Relaxed structures from a DFT study of the reaction O-SiMe3* + ZrCp(NMe2)3 → O-Zr(C5H5)(NMe2)2* + SiMe3(NMe2) (inhibitor's displacement; following O-H* + SiMe3(NMe2) → O-SiMe3* + HNMe2; the grafted Si is bonded to one O of the surface) on α-cristobalite SiO2(101) with 4.9 single silanols per nm²

They can include metastable forms and reference structures, such as a clean host or a free molecule. Learned potentials proposed many of the starting structures, and made any amorphous part.

A slab (C9H32N2O64Si32Zr), relaxed in r2SCAN+rVV10 with the first 40 atoms held:
140
Lattice="12.8567 0 0 -2.0524 12.6918 0 0 0 27.5" pbc="T T F"
H 7.08 2.814 6
H 3.353 5.987 6
H -0.375 9.16 6
H 8.755 12.333 6
H 1.73 0.184 6.474
H 10.859 3.357 6.474
H 7.132 6.53 6.474
H 3.405 9.703 6.474
O 5.86 1.102 7.332
O 2.133 4.275 7.332
O 11.262 7.448 7.332
O 7.535 10.621 7.332
Si 6.589 2.542 7.355
Si 2.862 5.715 7.355
Si -0.866 8.888 7.355
Si 8.264 12.061 7.355
Si 2.254 0.294 7.843
O 9.266 0.518 7.774
Si 11.383 3.467 7.843
O 5.539 3.691 7.774
Si 7.656 6.64 7.843
O 1.812 6.864 7.774
Si 3.929 9.813 7.843
O 10.942 10.037 7.774
O 0 2.816 7.898
O 9.129 5.989 7.898
O 5.402 9.162 7.898
O 1.675 12.335 7.898
Si 5.232 0.017 8.345
O 2.383 1.84 8.29
Si 1.505 3.19 8.345
O 11.512 5.013 8.29
Si 10.634 6.363 8.345
O 7.785 8.186 8.29
Si 6.907 9.536 8.345
O 4.058 11.358 8.29
O 7.806 2.577 8.414
O 4.078 5.75 8.414
O 0.351 8.923 8.414
O 9.48 12.096 8.414
Si 9.109 1.721 8.851
O 10.408 2.678 8.864
Si 5.376 4.891 8.86
O 6.68 5.846 8.864
Si 1.649 8.064 8.853
O 2.954 9.018 8.865
Si 10.778 11.238 8.85
O -0.774 12.19 8.865
O 5.221 0.625 9.846
O 1.532 3.871 9.799
O 10.663 7.006 9.823
O 6.951 10.168 9.824
O 1.443 7.486 10.348
O 10.553 10.669 10.344
O 8.941 1.155 10.356
O 5.186 4.336 10.37
O 0.136 2.15 11.185
Si 0.874 3.594 11.235
O 9.181 5.356 11.227
O 5.47 8.512 11.229
Si 4.599 0.402 11.324
Si 9.987 6.761 11.26
Si 6.267 9.925 11.257
O 1.75 11.687 11.349
O -0.188 4.763 11.58
O 8.981 7.977 11.596
O 5.26 11.146 11.564
O 3.604 1.621 11.691
Si 9.423 1.381 11.886
Si 5.651 4.537 11.913
Si 1.913 7.683 11.885
Si 11.06 10.864 11.869
O 10.904 0.797 12.144
O 3.392 7.078 12.112
O -0.341 10.21 12.062
O 7.129 3.936 12.155
Si 12.463 1.144 12.348
O 9.515 2.949 12.264
O 2.043 3.653 12.338
O 5.771 6.106 12.297
O 2.027 9.235 12.295
O -1.658 12.429 12.257
O 5.799 0.416 12.415
Si 8.675 4.32 12.374
O 11.14 6.758 12.396
Si 4.929 7.48 12.361
O 7.413 9.933 12.399
Si 1.186 10.615 12.435
Si -0.4 5.88 12.734
Si 5.081 12.253 12.737
O 8.382 0.585 12.829
Si 3.324 2.77 12.806
O 0.875 6.871 12.83
Si 8.746 9.089 12.751
O 10.003 10.105 12.84
O 4.615 3.755 12.879
O -0.128 1.874 13.785
O 8.911 5.02 13.832
O 5.1 8.207 13.819
O 1.34 11.2 13.913
H 0.81 1.956 14.038
O -0.738 5.141 14.149
H 4.833 10.529 14.111
O 2.829 2.166 14.211
H -0.424 4.234 14.247
H 9.822 4.981 14.157
H 5.996 8.204 14.183
O 8.437 8.353 14.171
O 4.939 11.487 14.163
H 8.72 7.435 14.256
H 3.28 1.532 14.879
H 10.799 11.632 14.933
H -0.649 12.688 14.946
H 3.14 8.887 15.301
H 5.759 0.549 15.36
C -1.342 12.134 15.596
H 5.314 2.212 15.766
Zr 1.313 11.393 15.904
C 5.235 1.165 16.093
H 0.165 0.191 16.186
N 3.837 0.758 16.204
C 2.83 9.415 16.192
H 4.389 10.996 16.402
N -0.628 11.187 16.438
H 10.598 9.866 16.554
H 0.964 8.354 16.78
C 3.497 10.519 16.779
H 3.175 2.611 16.982
C 1.688 9.131 16.977
H 5.764 1.078 17.053
C 3.156 1.541 17.23
C -1.54 10.376 17.209
H 2.112 1.235 17.318
H -1.003 9.62 17.778
C 2.77 10.912 17.926
H 10.736 10.989 17.913
C 1.654 10.058 18.048
H 3.632 1.42 18.214
H 3.017 11.735 18.582
H 0.9 10.116 18.817

A slab (C9H32N2O64Si32Zr), relaxed in r2SCAN+rVV10 with the first 40 atoms held:
140
Lattice="12.8567 0 0 -2.0524 12.6918 0 0 0 27.5" pbc="T T F"
H 7.08 2.814 6
H 3.353 5.987 6
H -0.375 9.16 6
H 8.755 12.333 6
H 1.73 0.184 6.474
H 10.859 3.357 6.474
H 7.132 6.53 6.474
H 3.405 9.703 6.474
O 5.86 1.102 7.332
O 2.133 4.275 7.332
O 11.262 7.448 7.332
O 7.535 10.621 7.332
Si 6.589 2.542 7.355
Si 2.862 5.715 7.355
Si -0.866 8.888 7.355
Si 8.264 12.061 7.355
Si 2.254 0.294 7.843
O 9.266 0.518 7.774
Si 11.383 3.467 7.843
O 5.539 3.691 7.774
Si 7.656 6.64 7.843
O 1.812 6.864 7.774
Si 3.929 9.813 7.843
O 10.942 10.037 7.774
O 0 2.816 7.898
O 9.129 5.989 7.898
O 5.402 9.162 7.898
O 1.675 12.335 7.898
Si 5.232 0.017 8.345
O 2.383 1.84 8.29
Si 1.505 3.19 8.345
O 11.512 5.013 8.29
Si 10.634 6.363 8.345
O 7.785 8.186 8.29
Si 6.907 9.536 8.345
O 4.058 11.358 8.29
O 7.806 2.577 8.414
O 4.078 5.75 8.414
O 0.351 8.923 8.414
O 9.48 12.096 8.414
Si 9.108 1.721 8.851
O 10.408 2.678 8.864
Si 5.376 4.891 8.86
O 6.68 5.846 8.864
Si 1.649 8.064 8.853
O 2.954 9.017 8.865
Si 10.778 11.238 8.851
O -0.774 12.19 8.865
O 5.221 0.624 9.847
O 1.533 3.872 9.798
O 10.664 7.006 9.823
O 6.953 10.168 9.824
O 1.442 7.488 10.349
O 10.552 10.67 10.345
O 8.94 1.156 10.355
O 5.186 4.337 10.371
O 0.139 2.147 11.182
Si 0.875 3.592 11.234
O 9.183 5.354 11.227
O 5.472 8.51 11.227
Si 4.601 0.4 11.326
Si 9.988 6.76 11.26
Si 6.269 9.923 11.256
O 1.753 11.683 11.351
O -0.189 4.759 11.58
O 8.982 7.975 11.598
O 5.262 11.145 11.562
O 3.606 1.618 11.693
Si 9.424 1.381 11.886
Si 5.651 4.536 11.913
Si 1.912 7.682 11.885
Si 11.06 10.864 11.87
O 10.905 0.797 12.14
O 3.393 7.077 12.107
O -0.341 10.209 12.06
O 7.129 3.936 12.155
Si 12.464 1.144 12.346
O 9.515 2.948 12.265
O 2.045 3.651 12.336
O 5.771 6.106 12.299
O 2.025 9.233 12.301
O -1.658 12.428 12.259
O 5.802 0.413 12.416
Si 8.675 4.32 12.374
O 11.142 6.756 12.395
Si 4.928 7.479 12.36
O 7.414 9.932 12.399
Si 1.186 10.613 12.437
Si -0.399 5.877 12.735
Si 5.085 12.25 12.736
O 8.384 0.583 12.828
Si 3.325 2.769 12.806
O 0.876 6.866 12.83
Si 8.747 9.088 12.752
O 10.003 10.104 12.841
O 4.617 3.753 12.88
O -0.13 1.878 13.782
O 8.912 5.021 13.831
O 5.097 8.208 13.817
O 1.335 11.2 13.916
H 0.808 1.959 14.038
O -0.739 5.138 14.149
H 4.836 10.524 14.106
O 2.827 2.167 14.211
H -0.428 4.229 14.245
H 9.822 4.981 14.157
H 5.99 8.202 14.186
O 8.438 8.351 14.172
O 4.946 11.482 14.162
H 8.719 7.432 14.256
H 3.276 1.532 14.877
H 10.782 11.651 14.949
H -0.653 12.688 14.938
H 3.096 8.861 15.312
H 5.754 0.522 15.353
C -1.347 12.152 15.6
H 5.322 2.194 15.737
Zr 1.305 11.393 15.907
C 5.238 1.152 16.08
H 0.175 0.223 16.186
N 3.838 0.754 16.205
C 2.8 9.399 16.201
H 4.377 10.965 16.386
N -0.638 11.205 16.447
H 10.568 9.913 16.594
H 0.925 8.366 16.812
C 3.483 10.5 16.774
H 5.772 1.075 17.037
H 3.193 2.615 16.978
C 1.66 9.136 16.996
C 3.172 1.547 17.233
C -1.552 10.415 17.235
H 2.127 1.246 17.334
H -1.021 9.653 17.802
C 2.77 10.912 17.923
H 10.745 11.043 17.943
C 1.644 10.072 18.06
H 3.657 1.43 18.212
H 3.032 11.737 18.569
H 0.896 10.146 18.834

A slab (C9H32N2O64Si32Zr), relaxed in r2SCAN+rVV10 with the first 40 atoms held:
140
Lattice="12.8567 0 0 -2.0524 12.6918 0 0 0 27.5" pbc="T T F"
H 7.08 2.814 6
H 3.353 5.987 6
H -0.375 9.16 6
H 8.755 12.333 6
H 1.73 0.184 6.474
H 10.859 3.357 6.474
H 7.132 6.53 6.474
H 3.405 9.703 6.474
O 5.86 1.102 7.332
O 2.133 4.275 7.332
O 11.262 7.448 7.332
O 7.535 10.621 7.332
Si 6.589 2.542 7.355
Si 2.862 5.715 7.355
Si -0.866 8.888 7.355
Si 8.264 12.061 7.355
Si 2.254 0.294 7.843
O 9.266 0.518 7.774
Si 11.383 3.467 7.843
O 5.539 3.691 7.774
Si 7.656 6.64 7.843
O 1.812 6.864 7.774
Si 3.929 9.813 7.843
O 10.942 10.037 7.774
O 0 2.816 7.898
O 9.129 5.989 7.898
O 5.402 9.162 7.898
O 1.675 12.335 7.898
Si 5.232 0.017 8.345
O 2.383 1.84 8.29
Si 1.505 3.19 8.345
O 11.512 5.013 8.29
Si 10.634 6.363 8.345
O 7.785 8.186 8.29
Si 6.907 9.536 8.345
O 4.058 11.358 8.29
O 7.806 2.577 8.414
O 4.078 5.75 8.414
O 0.351 8.923 8.414
O 9.48 12.096 8.414
Si 9.107 1.72 8.852
O 10.408 2.677 8.862
Si 5.377 4.89 8.852
O 6.679 5.846 8.864
Si 1.65 8.066 8.855
O 2.954 9.018 8.864
Si 10.776 11.239 8.85
O -0.774 12.19 8.865
O 5.286 0.63 9.834
O 1.531 3.839 9.82
O 10.666 7.008 9.822
O 6.908 10.166 9.832
O 5.181 4.291 10.341
O 10.536 10.681 10.346
O 8.931 1.16 10.355
O 1.454 7.507 10.36
O 0.089 2.153 11.22
O 9.17 5.365 11.214
Si 4.611 0.391 11.275
Si 0.86 3.578 11.256
Si 9.98 6.767 11.255
O 5.451 8.557 11.308
Si 6.255 9.966 11.295
O 1.747 11.684 11.263
O 3.59 1.623 11.543
O -0.165 4.774 11.605
O 8.979 7.984 11.591
O 5.281 11.202 11.637
Si 9.391 1.392 11.89
Si 5.651 4.522 11.874
Si 1.916 7.718 11.9
Si 11.048 10.866 11.869
O -0.343 10.228 12.032
O 7.126 3.921 12.134
O 10.862 0.775 12.152
O 9.528 2.965 12.247
O 5.756 6.092 12.207
O 3.383 7.097 12.15
O 2.011 9.273 12.316
O -1.678 12.429 12.279
O 5.73 0.419 12.44
Si 12.414 1.129 12.366
O 2.022 3.591 12.385
Si 8.668 4.324 12.357
O 11.131 6.755 12.393
Si 4.933 7.47 12.397
O 7.437 9.955 12.403
Si 1.176 10.661 12.393
Si 3.351 2.723 12.702
Si -0.398 5.903 12.744
O 8.327 0.655 12.842
O 4.604 3.734 12.834
O 0.862 6.91 12.837
Si 8.752 9.09 12.756
Si 5.037 12.295 12.82
O 10.019 10.094 12.852
O -0.193 1.832 13.823
O 8.881 5.032 13.815
O 1.301 11.36 13.833
O 5.128 8.032 13.902
H 3.202 0.964 14.029
H 0.733 1.854 14.106
O 3.02 1.914 14.089
H 9.784 4.999 14.16
O -0.72 5.177 14.17
H 8.638 7.399 14.215
O 8.465 8.347 14.175
H 5.996 8.367 14.157
O 4.924 11.556 14.234
H -0.434 4.261 14.265
H 2.489 7.816 14.723
H 4.185 11.656 14.889
H 3.182 9.416 14.953
H -1.469 12.156 14.991
C 2.695 8.579 15.479
H 4.726 1.093 15.765
Zr 1.361 10.979 15.835
C -0.969 11.957 15.927
H 0.535 7.124 15.996
H 6.426 0.891 16.181
H 3.444 8.174 16.171
N 1.482 8.994 16.167
H 2.206 1.155 16.316
H 11.257 9.876 16.373
N 3.203 11.833 16.39
C 5.406 0.59 16.455
C 1.939 0.154 16.623
C -1.038 10.753 16.659
C 0.793 7.871 16.758
H 5.17 11.413 17.046
H -0.126 8.192 17.246
H 4.005 10.106 17.298
C 4.129 11.19 17.315
H 5.21 0.975 17.467
H 1.424 7.371 17.506
C -0.228 10.896 17.813
C 0.339 12.189 17.794
H 3.969 11.536 18.346
H 1.011 12.601 18.532
H -0.058 10.145 18.569

A slab (C9H32N2O64Si32Zr), relaxed in r2SCAN+rVV10 with the first 40 atoms held:
140
Lattice="12.8567 0 0 -2.0524 12.6918 0 0 0 27.5" pbc="T T F"
H 7.08 2.814 6
H 3.353 5.987 6
H -0.375 9.16 6
H 8.755 12.333 6
H 1.73 0.184 6.474
H 10.859 3.357 6.474
H 7.132 6.53 6.474
H 3.405 9.703 6.474
O 5.86 1.102 7.332
O 2.133 4.275 7.332
O 11.262 7.448 7.332
O 7.535 10.621 7.332
Si 6.589 2.542 7.355
Si 2.862 5.715 7.355
Si -0.866 8.888 7.355
Si 8.264 12.061 7.355
Si 2.254 0.294 7.843
O 9.266 0.518 7.774
Si 11.383 3.467 7.843
O 5.539 3.691 7.774
Si 7.656 6.64 7.843
O 1.812 6.864 7.774
Si 3.929 9.813 7.843
O 10.942 10.037 7.774
O 0 2.816 7.898
O 9.129 5.989 7.898
O 5.402 9.162 7.898
O 1.675 12.335 7.898
Si 5.232 0.017 8.345
O 2.383 1.84 8.29
Si 1.505 3.19 8.345
O 11.512 5.013 8.29
Si 10.634 6.363 8.345
O 7.785 8.186 8.29
Si 6.907 9.536 8.345
O 4.058 11.358 8.29
O 7.806 2.577 8.414
O 4.078 5.75 8.414
O 0.351 8.923 8.414
O 9.48 12.096 8.414
Si 9.108 1.721 8.852
O 10.408 2.678 8.864
Si 5.376 4.891 8.86
O 6.68 5.846 8.864
Si 1.649 8.064 8.853
O 2.954 9.017 8.865
Si 10.777 11.238 8.85
O -0.774 12.19 8.865
O 5.222 0.626 9.846
O 1.534 3.87 9.8
O 10.664 7.006 9.823
O 6.954 10.168 9.824
O 1.443 7.487 10.349
O 10.549 10.67 10.344
O 8.94 1.156 10.356
O 5.187 4.336 10.37
O 0.139 2.145 11.183
Si 0.878 3.589 11.236
O 9.187 5.352 11.227
O 5.477 8.507 11.226
Si 4.602 0.396 11.323
Si 9.99 6.758 11.26
Si 6.272 9.921 11.256
O 1.755 11.679 11.34
O -0.184 4.758 11.584
O 8.983 7.972 11.599
O 5.262 11.141 11.564
O 3.605 1.612 11.696
Si 9.424 1.379 11.886
Si 5.653 4.534 11.912
Si 1.914 7.682 11.886
Si 11.061 10.861 11.867
O 10.906 0.794 12.14
O 3.395 7.078 12.109
O -0.34 10.206 12.05
O 7.131 3.934 12.152
Si 12.464 1.141 12.346
O 9.516 2.945 12.267
O 2.047 3.644 12.34
O 5.772 6.103 12.299
O 2.027 9.233 12.3
O -1.657 12.426 12.257
O 5.801 0.408 12.415
Si 8.677 4.318 12.373
O 11.145 6.756 12.394
Si 4.932 7.478 12.359
O 7.417 9.932 12.398
Si 1.185 10.613 12.429
Si -0.396 5.877 12.736
Si 5.085 12.247 12.736
O 8.384 0.581 12.828
Si 3.328 2.764 12.808
O 0.879 6.867 12.832
Si 8.75 9.086 12.752
O 10.008 10.101 12.842
O 4.62 3.748 12.878
O -0.13 1.874 13.782
O 8.912 5.02 13.831
O 5.104 8.207 13.816
O 1.329 11.208 13.903
H 0.807 1.956 14.039
H 4.84 10.522 14.108
O 2.836 2.164 14.217
H -0.427 4.232 14.249
H 9.822 4.981 14.158
O -0.738 5.14 14.151
H 5.998 8.201 14.182
O 8.437 8.35 14.172
O 4.947 11.48 14.163
H 8.72 7.431 14.257
H 3.284 1.526 14.876
H 10.787 11.681 14.929
H 1.41 0.019 14.958
H 3.082 8.852 15.255
H 5.761 0.504 15.375
C -1.346 12.16 15.599
H 5.33 2.173 15.772
Zr 1.296 11.378 15.897
C 5.242 1.129 16.104
H 0.175 0.217 16.201
N 3.84 0.733 16.216
C 2.782 9.372 16.154
H 4.363 10.928 16.382
N -0.648 11.188 16.426
H 10.56 9.888 16.518
H 0.903 8.329 16.733
C 3.466 10.458 16.754
C 1.638 9.094 16.938
H 3.201 2.594 16.993
H 5.769 1.042 17.065
C 3.168 1.525 17.241
C -1.573 10.379 17.182
H 2.12 1.232 17.329
H -1.047 9.607 17.741
C 2.747 10.847 17.908
H 10.711 10.99 17.893
C 1.619 10.007 18.021
H 3.641 1.398 18.225
H 3.007 11.657 18.573
H 0.867 10.065 18.793

A slab (C9H32N2O64Si32Zr), relaxed in r2SCAN+rVV10 with the first 40 atoms held:
140
Lattice="12.8567 0 0 -2.0524 12.6918 0 0 0 27.5" pbc="T T F"
H 7.08 2.814 6
H 3.353 5.987 6
H -0.375 9.16 6
H 8.755 12.333 6
H 1.73 0.184 6.474
H 10.859 3.357 6.474
H 7.132 6.53 6.474
H 3.405 9.703 6.474
O 5.86 1.102 7.332
O 2.133 4.275 7.332
O 11.262 7.448 7.332
O 7.535 10.621 7.332
Si 6.589 2.542 7.355
Si 2.862 5.715 7.355
Si -0.866 8.888 7.355
Si 8.264 12.061 7.355
Si 2.254 0.294 7.843
O 9.266 0.518 7.774
Si 11.383 3.467 7.843
O 5.539 3.691 7.774
Si 7.656 6.64 7.843
O 1.812 6.864 7.774
Si 3.929 9.813 7.843
O 10.942 10.037 7.774
O 0 2.816 7.898
O 9.129 5.989 7.898
O 5.402 9.162 7.898
O 1.675 12.335 7.898
Si 5.232 0.017 8.345
O 2.383 1.84 8.29
Si 1.505 3.19 8.345
O 11.512 5.013 8.29
Si 10.634 6.363 8.345
O 7.785 8.186 8.29
Si 6.907 9.536 8.345
O 4.058 11.358 8.29
O 7.806 2.577 8.414
O 4.078 5.75 8.414
O 0.351 8.923 8.414
O 9.48 12.096 8.414
Si 10.776 11.238 8.848
Si 9.109 1.721 8.853
O 10.408 2.679 8.863
Si 5.376 4.891 8.859
O 6.68 5.845 8.864
Si 1.65 8.066 8.855
O 2.954 9.019 8.864
O -0.775 12.19 8.866
O 5.223 0.627 9.847
O 1.52 3.868 9.8
O 10.668 7.007 9.823
O 6.948 10.174 9.822
O 10.542 10.655 10.335
O 8.951 1.156 10.358
O 5.185 4.324 10.364
O 1.455 7.504 10.359
O 0.137 2.153 11.221
Si 0.873 3.599 11.242
O 9.195 5.347 11.222
O 5.474 8.512 11.224
Si 4.601 0.399 11.325
Si 9.989 6.758 11.257
Si 6.266 9.927 11.256
O 1.737 11.69 11.33
O -0.184 4.772 11.59
O 8.973 7.966 11.589
O 5.257 11.143 11.571
O 3.61 1.621 11.699
Si 9.426 1.378 11.892
Si 5.659 4.533 11.902
Si 1.921 7.703 11.898
Si 11.051 10.845 11.856
O -0.347 10.194 12.044
O 7.136 3.931 12.142
O 3.399 7.099 12.136
O 10.906 0.794 12.162
O -1.664 12.408 12.245
O 9.523 2.946 12.271
O 2.057 3.671 12.326
O 5.777 6.103 12.27
O 2.024 9.255 12.321
O 5.791 0.39 12.425
Si 12.468 1.128 12.368
Si 8.681 4.317 12.37
O 11.141 6.766 12.396
Si 4.945 7.481 12.364
O 7.419 9.936 12.39
Si 1.169 10.63 12.422
Si -0.396 5.895 12.739
Si 8.74 9.077 12.746
O 8.376 0.589 12.827
Si 3.33 2.784 12.799
O 0.876 6.888 12.835
O 10.007 10.081 12.837
Si 5.085 12.242 12.753
O 4.629 3.756 12.879
O -0.097 1.805 13.823
O 8.907 5.025 13.826
O 5.154 8.184 13.822
O 1.296 11.251 13.893
H 0.848 1.88 14.057
H 6.067 8.229 14.139
O 2.817 2.197 14.207
H 9.814 4.982 14.16
O -0.737 5.166 14.159
H 8.69 7.414 14.243
O 8.413 8.334 14.159
H 4.765 10.557 14.188
O 4.987 11.495 14.187
H -0.385 4.277 14.286
H -1.888 11.706 14.688
H 3.291 1.634 14.909
H 2.667 9.053 15.139
H 5.643 0.149 15.333
H 5.558 1.915 15.418
C -1.424 11.552 15.648
H -1.022 9.363 15.659
Zr 1.145 11.643 15.84
C 5.321 0.986 15.956
H 4.117 9.12 16.144
C 3.023 9.205 16.162
C -0.962 10.318 16.163
N 3.888 0.902 16.261
H 0.673 0.908 16.488
C -1.146 12.552 16.599
N 2.61 10.497 16.667
H 3.791 2.934 16.827
H 2.643 8.377 16.78
H 5.925 0.961 16.872
C 3.518 1.942 17.209
H 2.446 1.938 17.394
C -0.425 10.553 17.455
C -0.529 11.937 17.72
C 3.093 10.746 18.007
H 4.191 10.761 18.035
H 0.003 9.809 18.11
H 4.036 1.807 18.169
H 2.742 11.717 18.371
H -0.194 12.438 18.616
H 2.753 9.977 18.718
